Relaxed structures from a DFT study of these cases:
- a 2-atom Rh cluster on chlorinated monoclinic HfO2(-111), with 2.3 terminal Cl and 6.9 bridging Cl per nm²
- a single Rh adatom on chlorinated monoclinic HfO2(-111), with 2.3 terminal Cl and 6.9 bridging Cl per nm²
- a 3-atom Rh cluster on chlorinated monoclinic HfO2(-111), with 2.3 terminal Cl and 6.9 bridging Cl per nm²

They can include metastable forms and reference structures, such as a clean host or a free molecule. Learned potentials proposed many of the starting structures, and made any amorphous part.

A slab (Cl24Hf36O60Rh, net moment 1 μB), relaxed in r2SCAN+rVV10 with the first 42 atoms held:
121
Lattice="11.8704 0 0 -4.9449 11.0328 0 0 0 29.8" pbc="T T F"
Cl 4.512 2.11 2
Cl -1.093 5.788 2
Cl 5.172 9.465 2
Cl -0.351 2.509 2.469
Cl 5.914 6.186 2.469
Cl 0.309 9.864 2.469
Cl 7.945 3.608 2.684
Cl 2.34 7.286 2.684
Cl -3.266 10.963 2.684
Cl 7.888 0.628 2.99
Cl 2.283 4.305 2.99
Cl -3.322 7.983 2.99
O 10.39 0.468 4.191
Hf 9.594 2.335 4.177
O 4.785 4.146 4.191
Hf 3.989 6.013 4.177
O -0.82 7.824 4.191
Hf -1.616 9.69 4.177
Hf 3.752 2.41 4.281
Hf -1.853 6.087 4.281
Hf 4.412 9.765 4.281
O 4.139 0.48 4.472
O -1.466 4.158 4.472
O 4.8 7.835 4.472
Hf 6.124 0.074 4.666
Hf 0.519 3.752 4.666
Hf 6.784 7.429 4.666
O 1.78 2.051 4.76
O 8.045 5.728 4.76
O 2.44 9.406 4.76
Hf 0.452 0.42 4.874
Hf 6.717 4.098 4.874
Hf 1.112 7.776 4.874
O 5.896 2.092 5.122
O 0.29 5.77 5.122
O 6.556 9.447 5.122
O -0.585 2.196 5.509
O 5.681 5.874 5.509
O 0.076 9.551 5.509
O 8.383 2.891 5.671
O 2.778 6.569 5.671
O -2.828 10.246 5.671
O 3.77 2.917 6.355
O -1.854 6.603 6.391
O 4.413 10.268 6.392
O 6.621 0.179 6.748
O 1.005 3.875 6.738
O 7.278 7.54 6.753
O 0.224 0.282 6.992
O 6.512 3.975 6.981
O 0.885 7.648 6.981
Hf 5.453 2.033 7.25
Hf -0.177 5.718 7.285
Hf 6.09 9.391 7.282
O 4.2 0.415 7.481
O -1.401 4.085 7.473
O 4.855 7.767 7.475
Hf -0.266 2.312 7.644
Hf 5.994 5.987 7.633
Hf 0.378 9.661 7.618
Hf 8.539 3.478 7.682
Hf 2.922 7.158 7.663
Hf -2.685 10.85 7.679
O 9.673 1.688 7.838
O 4.06 5.382 7.827
O -1.554 9.049 7.847
Hf 2.805 3.745 7.926
Hf 8.426 0.059 7.987
Hf -2.788 7.41 7.988
O 1.772 1.834 8.246
O 8.028 5.497 8.32
O 2.404 9.165 8.309
O 7.239 1.904 8.501
O 1.614 5.599 8.494
O -4.006 9.25 8.531
O 4.543 2.924 8.801
O -1.111 6.549 8.889
O 5.168 10.227 8.894
O -0.128 2.86 9.704
O 6.141 6.556 9.666
O 0.489 10.149 9.664
O 8.867 3.575 9.765
O 3.207 7.226 9.753
O -2.418 10.882 9.76
O 2.423 3.697 10.036
O 2.994 11.017 10.13
O -3.232 7.345 10.179
O 6.472 3.758 10.428
Hf 7.857 5.329 10.445
Hf 2.195 9.003 10.43
Hf 1.557 1.717 10.472
O 0.172 0.101 10.625
Hf 7.718 2.019 10.56
Hf 2.109 5.679 10.55
O 0.83 7.37 10.573
Hf -3.561 9.4 10.555
O 3.613 1.595 10.844
Hf 4.533 3.361 10.834
O 9.675 1.607 10.858
O 4.081 5.286 10.912
Hf -1.145 7.067 11.019
O 4.148 8.947 11.036
Hf 5.121 10.714 11.007
O -2.064 5.28 11.146
Hf 4.911 7.099 11.146
O -1.637 8.999 11.066
Hf -0.699 10.775 11.137
Hf -1.333 3.381 11.255
Cl 5.959 1.472 12.241
Cl 0.52 4.94 12.339
Cl 6.633 8.867 12.342
Cl 6.551 5.877 12.631
Cl 0.959 9.537 12.617
Cl 8.346 3.38 12.698
Rh 1.475 2.518 12.812
Cl 2.956 6.981 12.816
Cl -2.649 10.999 12.886
Cl 3.67 3.454 13.245
Cl 4.072 10.863 13.212
Cl -0.734 2.193 13.382
Cl -1.602 7.209 13.394

A slab (Cl24Hf36O60Rh, net moment 1 μB), relaxed in r2SCAN+rVV10 with the first 42 atoms held:
121
Lattice="11.8704 0 0 -4.9449 11.0328 0 0 0 29.8" pbc="T T F"
Cl 4.512 2.11 2
Cl -1.093 5.788 2
Cl 5.172 9.465 2
Cl -0.351 2.509 2.469
Cl 5.914 6.186 2.469
Cl 0.309 9.864 2.469
Cl 7.945 3.608 2.684
Cl 2.34 7.286 2.684
Cl -3.266 10.963 2.684
Cl 7.888 0.628 2.99
Cl 2.283 4.305 2.99
Cl -3.322 7.983 2.99
O 10.39 0.468 4.191
Hf 9.594 2.335 4.177
O 4.785 4.146 4.191
Hf 3.989 6.013 4.177
O -0.82 7.824 4.191
Hf -1.616 9.69 4.177
Hf 3.752 2.41 4.281
Hf -1.853 6.087 4.281
Hf 4.412 9.765 4.281
O 4.139 0.48 4.472
O -1.466 4.158 4.472
O 4.8 7.835 4.472
Hf 6.124 0.074 4.666
Hf 0.519 3.752 4.666
Hf 6.784 7.429 4.666
O 1.78 2.051 4.76
O 8.045 5.728 4.76
O 2.44 9.406 4.76
Hf 0.452 0.42 4.874
Hf 6.717 4.098 4.874
Hf 1.112 7.776 4.874
O 5.896 2.092 5.122
O 0.29 5.77 5.122
O 6.556 9.447 5.122
O -0.585 2.196 5.509
O 5.681 5.874 5.509
O 0.076 9.551 5.509
O 8.383 2.891 5.671
O 2.778 6.569 5.671
O -2.828 10.246 5.671
O 3.753 2.914 6.392
O -1.835 6.595 6.354
O 4.411 10.283 6.39
O 1.018 3.857 6.747
O 7.273 7.552 6.738
O 6.619 0.185 6.753
O 0.224 0.294 6.979
O 6.489 3.96 6.991
O 0.906 7.654 6.981
Hf -0.151 5.709 7.25
Hf 5.43 2.034 7.283
Hf 6.088 9.395 7.285
O 4.194 0.412 7.473
O -1.406 4.093 7.48
O 4.864 7.763 7.471
Hf -0.28 2.305 7.619
Hf 6.002 5.989 7.646
Hf 0.391 9.665 7.634
Hf 8.526 3.497 7.679
Hf 2.934 7.157 7.682
Hf -2.684 10.836 7.662
O 9.657 1.695 7.847
O 4.069 5.367 7.836
O -1.544 9.061 7.826
Hf -2.799 7.425 7.924
Hf 8.425 0.057 7.987
Hf 2.823 3.739 7.987
O 8.04 5.511 8.245
O 1.747 1.81 8.31
O 2.427 9.175 8.321
O 7.203 1.895 8.532
O 1.633 5.583 8.502
O -3.993 9.28 8.494
O -1.06 6.601 8.801
O 4.509 2.872 8.895
O 5.155 10.225 8.888
O -0.173 2.791 9.663
O 6.138 6.537 9.701
O 0.536 10.235 9.664
O 8.795 3.525 9.759
O 3.264 7.251 9.764
O -2.396 10.903 9.754
O -3.184 7.376 10.031
O 2.332 3.661 10.129
O 3.032 11.021 10.178
Hf 1.537 1.647 10.43
O 0.87 7.437 10.423
Hf 2.257 9.005 10.445
Hf 7.825 5.394 10.471
Hf -3.493 9.354 10.548
O 0.17 0.013 10.573
Hf 7.65 2.043 10.552
O 6.439 3.781 10.624
Hf 2.116 5.695 10.56
O -1.99 5.272 10.837
Hf -1.068 7.039 10.83
O 4.072 5.284 10.855
O -1.522 8.963 10.909
O 3.493 1.592 11.028
Hf 4.465 3.359 11.008
Hf 5.124 10.746 11.02
O 9.572 1.643 11.064
Hf -1.359 3.421 11.138
O 4.208 8.957 11.143
Hf -0.692 10.776 11.147
Hf 4.938 7.056 11.257
Cl 0.355 5.154 12.24
Cl 5.975 1.518 12.343
Cl 6.789 8.618 12.343
Cl 0.295 2.176 12.617
Cl 0.946 9.553 12.63
Cl 2.748 7.061 12.699
Rh 7.734 6.218 12.803
Cl -2.641 10.662 12.818
Cl 8.567 3.648 12.886
Cl 3.406 3.512 13.209
Cl -1.937 7.135 13.241
Cl 5.534 5.859 13.382
Cl 4.665 10.881 13.393

A slab (Cl24Hf36O60Rh, net moment 1 μB), relaxed in PBEsol with the first 42 atoms held:
121
Lattice="11.8704 0 0 -4.9449 11.0328 0 0 0 29.8" pbc="T T F"
Cl 4.512 2.11 2
Cl -1.093 5.788 2
Cl 5.172 9.465 2
Cl -0.351 2.509 2.469
Cl 5.914 6.186 2.469
Cl 0.309 9.864 2.469
Cl 7.945 3.608 2.684
Cl 2.34 7.286 2.684
Cl -3.266 10.963 2.684
Cl 7.888 0.628 2.99
Cl 2.283 4.305 2.99
Cl -3.322 7.983 2.99
O 10.39 0.468 4.191
Hf 9.594 2.335 4.177
O 4.785 4.146 4.191
Hf 3.989 6.013 4.177
O -0.82 7.824 4.191
Hf -1.616 9.69 4.177
Hf 3.752 2.41 4.281
Hf -1.853 6.087 4.281
Hf 4.412 9.765 4.281
O 4.139 0.48 4.472
O -1.466 4.158 4.472
O 4.8 7.835 4.472
Hf 6.124 0.074 4.666
Hf 0.519 3.752 4.666
Hf 6.784 7.429 4.666
O 1.78 2.051 4.76
O 8.045 5.728 4.76
O 2.44 9.406 4.76
Hf 0.452 0.42 4.874
Hf 6.717 4.098 4.874
Hf 1.112 7.776 4.874
O 5.896 2.092 5.122
O 0.29 5.77 5.122
O 6.556 9.447 5.122
O -0.585 2.196 5.509
O 5.681 5.874 5.509
O 0.076 9.551 5.509
O 8.383 2.891 5.671
O 2.778 6.569 5.671
O -2.828 10.246 5.671
O 3.749 2.911 6.393
O -1.835 6.588 6.355
O 4.41 10.277 6.39
O 7.27 7.549 6.74
O 6.614 0.18 6.752
O 1.014 3.854 6.751
O 0.225 0.294 6.977
O 6.487 3.959 6.989
O 0.909 7.654 6.978
Hf -0.156 5.704 7.244
Hf 5.422 2.029 7.275
Hf 6.084 9.389 7.282
O 4.191 0.407 7.477
O -1.407 4.088 7.487
O 4.862 7.758 7.474
Hf -0.279 2.304 7.621
Hf 6.005 5.988 7.648
Hf 0.393 9.665 7.635
Hf 8.52 3.49 7.676
Hf 2.93 7.152 7.682
Hf -2.691 10.832 7.662
O 9.655 1.691 7.844
O 4.069 5.365 7.836
O -1.546 9.061 7.822
Hf -2.798 7.426 7.926
Hf 8.427 0.053 7.987
Hf 2.824 3.739 7.992
O 8.041 5.502 8.248
O 1.737 1.808 8.319
O 2.424 9.173 8.325
O 7.201 1.89 8.52
O 1.636 5.583 8.5
O -3.993 9.28 8.492
O -1.055 6.608 8.793
O 4.498 2.862 8.892
O 5.154 10.223 8.886
O -0.201 2.756 9.676
O 6.135 6.523 9.697
O 0.531 10.225 9.669
O 8.799 3.501 9.759
O 3.273 7.256 9.767
O -2.395 10.899 9.756
O -3.179 7.37 10.021
O 2.323 3.659 10.134
O 3.038 11.024 10.175
Hf 1.526 1.634 10.436
O 0.867 7.437 10.421
Hf 2.257 8.997 10.449
Hf 7.631 2.044 10.541
Hf 7.818 5.383 10.47
Hf -3.496 9.349 10.549
O 0.161 0.002 10.586
O 6.426 3.773 10.612
Hf 2.116 5.698 10.558
O -1.988 5.262 10.806
Hf -1.073 7.03 10.822
O 4.069 5.285 10.871
O -1.528 8.957 10.936
O 3.478 1.589 11.049
Hf 4.453 3.355 11.006
Hf 5.112 10.76 11.024
Hf -1.373 3.414 11.149
Hf -0.697 10.772 11.147
O 9.516 1.653 11.187
O 4.21 8.967 11.168
Hf 4.944 7.058 11.262
Cl 0.341 5.171 12.23
Cl 5.965 1.519 12.333
Cl 6.835 8.537 12.338
Cl 0.32 2.212 12.611
Cl 0.95 9.566 12.625
Cl 2.729 7.075 12.673
Rh 7.68 6.236 12.784
Cl -2.677 10.664 12.792
Cl 8.504 3.767 12.858
Cl 3.455 3.523 13.219
Cl -1.993 7.078 13.216
Cl 5.492 5.919 13.411
Cl 4.897 10.82 13.417

A slab (Cl24Hf36O60Rh, net moment 1 μB), relaxed in rev-vdW-DF2 with the first 42 atoms held:
121
Lattice="11.8704 0 0 -4.9449 11.0328 0 0 0 29.8" pbc="T T F"
Cl 4.512 2.11 2
Cl -1.093 5.788 2
Cl 5.172 9.465 2
Cl -0.351 2.509 2.469
Cl 5.914 6.186 2.469
Cl 0.309 9.864 2.469
Cl 7.945 3.608 2.684
Cl 2.34 7.286 2.684
Cl -3.266 10.963 2.684
Cl 7.888 0.628 2.99
Cl 2.283 4.305 2.99
Cl -3.322 7.983 2.99
O 10.39 0.468 4.191
Hf 9.594 2.335 4.177
O 4.785 4.146 4.191
Hf 3.989 6.013 4.177
O -0.82 7.824 4.191
Hf -1.616 9.69 4.177
Hf 3.752 2.41 4.281
Hf -1.853 6.087 4.281
Hf 4.412 9.765 4.281
O 4.139 0.48 4.472
O -1.466 4.158 4.472
O 4.8 7.835 4.472
Hf 6.124 0.074 4.666
Hf 0.519 3.752 4.666
Hf 6.784 7.429 4.666
O 1.78 2.051 4.76
O 8.045 5.728 4.76
O 2.44 9.406 4.76
Hf 0.452 0.42 4.874
Hf 6.717 4.098 4.874
Hf 1.112 7.776 4.874
O 5.896 2.092 5.122
O 0.29 5.77 5.122
O 6.556 9.447 5.122
O -0.585 2.196 5.509
O 5.681 5.874 5.509
O 0.076 9.551 5.509
O 8.383 2.891 5.671
O 2.778 6.569 5.671
O -2.828 10.246 5.671
O 3.748 2.92 6.411
O -1.837 6.598 6.37
O 4.408 10.286 6.408
O 6.62 0.184 6.768
O 1.019 3.857 6.764
O 7.275 7.552 6.754
O 0.221 0.294 6.994
O 6.484 3.959 7.008
O 0.905 7.654 6.996
Hf 5.423 2.034 7.303
Hf -0.155 5.709 7.267
Hf 6.084 9.395 7.307
O 4.185 0.409 7.486
O -1.413 4.091 7.496
O 4.856 7.761 7.484
Hf -0.28 2.307 7.64
Hf 8.517 3.489 7.702
Hf 6.004 5.99 7.671
Hf 2.926 7.15 7.706
Hf 0.392 9.667 7.657
Hf -2.693 10.83 7.684
O 9.656 1.69 7.872
O 4.07 5.362 7.866
O -1.545 9.057 7.851
Hf 8.425 0.05 8.017
Hf 2.824 3.732 8.023
Hf -2.8 7.419 7.955
O 1.739 1.808 8.345
O 8.039 5.504 8.279
O 2.421 9.171 8.355
O 1.628 5.577 8.539
O -4 9.277 8.53
O 7.194 1.887 8.563
O -1.058 6.593 8.837
O 4.502 2.853 8.938
O 5.152 10.212 8.929
O -0.199 2.773 9.707
O 6.13 6.537 9.739
O 0.527 10.237 9.705
O 8.794 3.509 9.799
O 3.272 7.254 9.804
O -2.395 10.901 9.792
O -3.186 7.369 10.071
O 2.32 3.655 10.188
O 3.031 11.018 10.228
Hf 1.525 1.639 10.475
Hf 7.814 5.391 10.523
O 0.863 7.435 10.472
Hf 2.254 9.001 10.491
O 0.158 0.006 10.637
Hf 7.63 2.041 10.593
Hf 2.109 5.696 10.608
Hf -3.501 9.35 10.596
O 6.426 3.778 10.683
O -1.992 5.261 10.883
O 4.069 5.281 10.923
Hf -1.075 7.03 10.884
O -1.528 8.958 10.974
O 3.475 1.585 11.114
Hf 4.452 3.351 11.085
Hf 5.11 10.749 11.094
O 9.532 1.646 11.201
Hf -1.361 3.412 11.209
O 4.203 8.956 11.228
Hf -0.689 10.771 11.213
Hf 4.948 7.053 11.327
Cl 0.356 5.153 12.311
Cl 5.985 1.514 12.422
Cl 6.821 8.579 12.421
Cl 0.32 2.179 12.681
Cl 0.957 9.549 12.696
Cl 2.738 7.053 12.759
Rh 7.721 6.223 12.867
Cl -2.643 10.642 12.892
Cl 8.552 3.706 12.968
Cl 3.445 3.506 13.308
Cl -1.933 7.113 13.31
Cl 5.515 5.882 13.481
Cl 4.774 10.847 13.492

A slab (Cl24Hf36O60Rh2), relaxed in r2SCAN+rVV10 with the first 42 atoms held:
122
Lattice="11.8704 0 0 -4.9449 11.0328 0 0 0 29.8" pbc="T T F"
Cl 4.512 2.11 2
Cl -1.093 5.788 2
Cl 5.172 9.465 2
Cl -0.351 2.509 2.469
Cl 5.914 6.186 2.469
Cl 0.309 9.864 2.469
Cl 7.945 3.608 2.684
Cl 2.34 7.286 2.684
Cl -3.266 10.963 2.684
Cl 7.888 0.628 2.99
Cl 2.283 4.305 2.99
Cl -3.322 7.983 2.99
O 10.39 0.468 4.191
Hf 9.594 2.335 4.177
O 4.785 4.146 4.191
Hf 3.989 6.013 4.177
O -0.82 7.824 4.191
Hf -1.616 9.69 4.177
Hf 3.752 2.41 4.281
Hf -1.853 6.087 4.281
Hf 4.412 9.765 4.281
O 4.139 0.48 4.472
O -1.466 4.158 4.472
O 4.8 7.835 4.472
Hf 6.124 0.074 4.666
Hf 0.519 3.752 4.666
Hf 6.784 7.429 4.666
O 1.78 2.051 4.76
O 8.045 5.728 4.76
O 2.44 9.406 4.76
Hf 0.452 0.42 4.874
Hf 6.717 4.098 4.874
Hf 1.112 7.776 4.874
O 5.896 2.092 5.122
O 0.29 5.77 5.122
O 6.556 9.447 5.122
O -0.585 2.196 5.509
O 5.681 5.874 5.509
O 0.076 9.551 5.509
O 8.383 2.891 5.671
O 2.778 6.569 5.671
O -2.828 10.246 5.671
O 3.759 2.935 6.387
O -1.836 6.604 6.373
O 4.42 10.273 6.4
O 6.625 0.181 6.745
O 1.02 3.874 6.749
O 7.279 7.549 6.744
O 0.223 0.283 6.987
O 6.484 3.97 6.984
O 0.896 7.649 6.984
Hf 5.432 2.042 7.287
Hf -0.161 5.707 7.276
Hf 6.105 9.384 7.275
O 4.194 0.412 7.449
O -1.409 4.084 7.45
O 4.864 7.763 7.476
Hf -0.276 2.314 7.623
Hf 5.995 5.994 7.646
Hf 0.39 9.67 7.623
Hf 8.525 3.474 7.662
Hf 2.926 7.161 7.675
Hf -2.68 10.838 7.657
O 9.67 1.675 7.846
O 4.07 5.38 7.847
O -1.535 9.052 7.822
Hf 8.408 0.068 7.981
Hf 2.826 3.746 7.984
Hf -2.772 7.42 7.955
O 8.029 5.497 8.244
O 1.763 1.826 8.266
O 2.419 9.179 8.305
O 7.221 1.915 8.483
O 1.639 5.602 8.509
O -3.976 9.259 8.504
O 4.501 2.861 8.897
O -1.106 6.523 8.865
O 5.152 10.172 8.908
O -0.164 2.801 9.644
O 0.548 10.273 9.642
O 8.851 3.56 9.731
O 6.145 6.543 9.729
O -2.386 10.932 9.73
O 3.253 7.296 9.775
O 2.335 3.686 10.135
O -3.206 7.349 10.115
O 7.994 0.005 10.155
Hf 1.516 1.667 10.386
Hf 7.901 5.378 10.386
Hf 2.206 9.043 10.43
O 0.192 0.025 10.527
O 0.861 7.435 10.457
Hf 7.675 2.065 10.585
O 6.413 3.784 10.558
Hf 2.103 5.715 10.573
Hf -3.468 9.362 10.552
O 4.066 5.301 10.846
O -1.487 8.979 10.781
Hf 5.161 10.682 10.94
O 9.68 1.597 10.97
Hf 4.424 3.368 11.037
Hf -1.084 7.058 10.971
O 3.43 1.619 11.073
O -2.069 5.304 11.084
Hf -0.713 10.804 11.117
Hf -1.335 3.461 11.192
Hf 4.879 7.107 11.206
O 4.094 9.008 11.269
Cl 6.705 8.692 12.217
Cl 5.893 1.423 12.263
Cl 0.368 5.185 12.288
Rh 7.242 4.128 12.483
Cl 0.483 2.232 12.581
Cl 0.927 9.508 12.61
Cl 2.816 6.973 12.775
Cl -2.627 10.588 12.796
Rh 9.025 2.275 12.855
Cl 5.874 5.955 13.191
Cl -1.93 7.331 13.238
Cl 3.571 3.578 13.293
Cl 9.938 0.075 13.49
Cl 8.356 3.736 14.442

A slab (Cl24Hf36O60Rh2), relaxed in PBEsol with the first 42 atoms held:
122
Lattice="11.8704 0 0 -4.9449 11.0328 0 0 0 29.8" pbc="T T F"
Cl 4.512 2.11 2
Cl -1.093 5.788 2
Cl 5.172 9.465 2
Cl -0.351 2.509 2.469
Cl 5.914 6.186 2.469
Cl 0.309 9.864 2.469
Cl 7.945 3.608 2.684
Cl 2.34 7.286 2.684
Cl -3.266 10.963 2.684
Cl 7.888 0.628 2.99
Cl 2.283 4.305 2.99
Cl -3.322 7.983 2.99
O 10.39 0.468 4.191
Hf 9.594 2.335 4.177
O 4.785 4.146 4.191
Hf 3.989 6.013 4.177
O -0.82 7.824 4.191
Hf -1.616 9.69 4.177
Hf 3.752 2.41 4.281
Hf -1.853 6.087 4.281
Hf 4.412 9.765 4.281
O 4.139 0.48 4.472
O -1.466 4.158 4.472
O 4.8 7.835 4.472
Hf 6.124 0.074 4.666
Hf 0.519 3.752 4.666
Hf 6.784 7.429 4.666
O 1.78 2.051 4.76
O 8.045 5.728 4.76
O 2.44 9.406 4.76
Hf 0.452 0.42 4.874
Hf 6.717 4.098 4.874
Hf 1.112 7.776 4.874
O 5.896 2.092 5.122
O 0.29 5.77 5.122
O 6.556 9.447 5.122
O -0.585 2.196 5.509
O 5.681 5.874 5.509
O 0.076 9.551 5.509
O 8.383 2.891 5.671
O 2.778 6.569 5.671
O -2.828 10.246 5.671
O 3.758 2.931 6.388
O -1.837 6.599 6.377
O 4.421 10.269 6.4
O 6.621 0.179 6.746
O 7.277 7.546 6.747
O 1.016 3.872 6.752
O 0.223 0.28 6.985
O 6.484 3.969 6.981
O 0.895 7.646 6.982
Hf 5.426 2.036 7.282
Hf -0.166 5.701 7.272
Hf 6.103 9.377 7.269
O -1.412 4.078 7.45
O 4.191 0.406 7.451
O 4.862 7.759 7.479
Hf -0.275 2.314 7.625
Hf 5.997 5.994 7.646
Hf 0.392 9.669 7.623
Hf 8.52 3.469 7.661
Hf 2.92 7.154 7.673
Hf -2.686 10.831 7.657
O 9.668 1.672 7.842
O 4.069 5.377 7.844
O -1.537 9.047 7.819
Hf 8.408 0.065 7.981
Hf 2.828 3.743 7.99
Hf -2.769 7.417 7.963
O 8.025 5.492 8.247
O 1.756 1.821 8.268
O 2.414 9.174 8.304
O 7.223 1.913 8.475
O 1.639 5.6 8.506
O -3.976 9.254 8.504
O 4.5 2.857 8.895
O -1.113 6.51 8.869
O 5.156 10.174 8.905
O -0.173 2.791 9.648
O 0.541 10.259 9.641
O 8.857 3.562 9.733
O 6.14 6.535 9.727
O -2.388 10.93 9.731
O 3.252 7.296 9.774
O 2.335 3.68 10.135
O -3.211 7.34 10.125
O 3.047 11.03 10.147
Hf 1.509 1.659 10.387
Hf 7.895 5.367 10.387
Hf 2.198 9.033 10.429
O 0.187 0.018 10.529
O 6.411 3.778 10.543
O 0.856 7.427 10.463
Hf 7.668 2.06 10.573
Hf 2.102 5.71 10.571
Hf -3.472 9.358 10.555
O 4.064 5.299 10.844
O -1.493 8.972 10.782
Hf 5.152 10.675 10.932
O 9.673 1.594 10.968
Hf 4.423 3.362 11.042
Hf -1.09 7.049 10.978
O 3.42 1.615 11.091
O -2.091 5.3 11.133
Hf -0.719 10.799 11.113
Hf -1.342 3.453 11.2
Hf 4.874 7.107 11.198
O 4.083 9.009 11.286
Cl 5.885 1.419 12.243
Cl 6.686 8.697 12.22
Cl 0.367 5.179 12.273
Rh 7.208 4.093 12.474
Cl 0.489 2.245 12.573
Cl 0.931 9.521 12.598
Rh 9.009 2.245 12.848
Cl 2.808 6.965 12.759
Cl -2.647 10.57 12.776
Cl 5.889 5.944 13.155
Cl 3.587 3.581 13.294
Cl -1.851 7.356 13.255
Cl 9.993 0.126 13.482
Cl 8.295 3.667 14.416

A slab (Cl24Hf36O60Rh2), relaxed in rev-vdW-DF2 with the first 42 atoms held:
122
Lattice="11.8704 0 0 -4.9449 11.0328 0 0 0 29.8" pbc="T T F"
Cl 4.512 2.11 2
Cl -1.093 5.788 2
Cl 5.172 9.465 2
Cl -0.351 2.509 2.469
Cl 5.914 6.186 2.469
Cl 0.309 9.864 2.469
Cl 7.945 3.608 2.684
Cl 2.34 7.286 2.684
Cl -3.266 10.963 2.684
Cl 7.888 0.628 2.99
Cl 2.283 4.305 2.99
Cl -3.322 7.983 2.99
O 10.39 0.468 4.191
Hf 9.594 2.335 4.177
O 4.785 4.146 4.191
Hf 3.989 6.013 4.177
O -0.82 7.824 4.191
Hf -1.616 9.69 4.177
Hf 3.752 2.41 4.281
Hf -1.853 6.087 4.281
Hf 4.412 9.765 4.281
O 4.139 0.48 4.472
O -1.466 4.158 4.472
O 4.8 7.835 4.472
Hf 6.124 0.074 4.666
Hf 0.519 3.752 4.666
Hf 6.784 7.429 4.666
O 1.78 2.051 4.76
O 8.045 5.728 4.76
O 2.44 9.406 4.76
Hf 0.452 0.42 4.874
Hf 6.717 4.098 4.874
Hf 1.112 7.776 4.874
O 5.896 2.092 5.122
O 0.29 5.77 5.122
O 6.556 9.447 5.122
O -0.585 2.196 5.509
O 5.681 5.874 5.509
O 0.076 9.551 5.509
O 8.383 2.891 5.671
O 2.778 6.569 5.671
O -2.828 10.246 5.671
O 3.755 2.941 6.406
O -1.839 6.609 6.392
O 4.416 10.277 6.418
O 6.627 0.184 6.761
O 1.021 3.875 6.766
O 7.282 7.55 6.761
O 0.219 0.281 7.003
O 6.481 3.969 7
O 0.892 7.647 7
Hf 5.426 2.042 7.31
Hf -0.165 5.706 7.298
Hf 6.101 9.383 7.295
O 4.186 0.409 7.459
O -1.418 4.081 7.46
O 4.856 7.762 7.488
Hf -0.275 2.315 7.644
Hf 0.393 9.672 7.644
Hf 8.517 3.466 7.684
Hf 5.997 5.996 7.668
Hf 2.918 7.154 7.697
Hf -2.688 10.83 7.678
O 9.668 1.67 7.871
O 4.07 5.375 7.876
O -1.535 9.046 7.85
Hf 8.406 0.061 8.011
Hf 2.827 3.739 8.018
Hf -2.77 7.411 7.99
O 1.758 1.821 8.295
O 8.024 5.492 8.275
O 2.414 9.174 8.336
O 7.215 1.911 8.522
O 1.633 5.598 8.546
O -3.983 9.252 8.542
O 4.496 2.843 8.94
O -1.113 6.499 8.91
O 5.151 10.159 8.949
O -0.175 2.8 9.678
O 0.54 10.273 9.677
O 8.854 3.56 9.771
O 6.135 6.547 9.764
O 3.258 7.297 9.815
O -2.383 10.932 9.765
O 7.989 -0.001 10.203
O 2.329 3.68 10.188
O -3.212 7.34 10.173
Hf 1.508 1.663 10.426
Hf 7.89 5.37 10.428
O 0.85 7.43 10.509
Hf 2.199 9.038 10.475
O 0.184 0.021 10.578
Hf 7.663 2.063 10.634
O 6.402 3.781 10.606
Hf 2.096 5.712 10.621
Hf -3.475 9.36 10.598
O -1.491 8.972 10.836
O 4.063 5.298 10.911
O 9.673 1.594 11.034
Hf -1.093 7.048 11.046
Hf 5.152 10.674 10.996
Hf 4.416 3.36 11.115
O 3.416 1.612 11.151
O -2.093 5.298 11.188
Hf -0.711 10.8 11.175
Hf -1.331 3.456 11.254
Hf 4.882 7.106 11.27
O 4.083 9.004 11.349
Cl 5.894 1.417 12.336
Cl 6.714 8.684 12.293
Cl 0.374 5.171 12.356
Rh 7.212 4.138 12.548
Cl 0.496 2.221 12.638
Cl 0.94 9.509 12.671
Cl 2.803 6.964 12.838
Rh 9.014 2.276 12.929
Cl -2.629 10.567 12.86
Cl 5.842 5.963 13.291
Cl -1.859 7.341 13.339
Cl 3.578 3.572 13.381
Cl 9.959 0.089 13.555
Cl 8.33 3.741 14.513
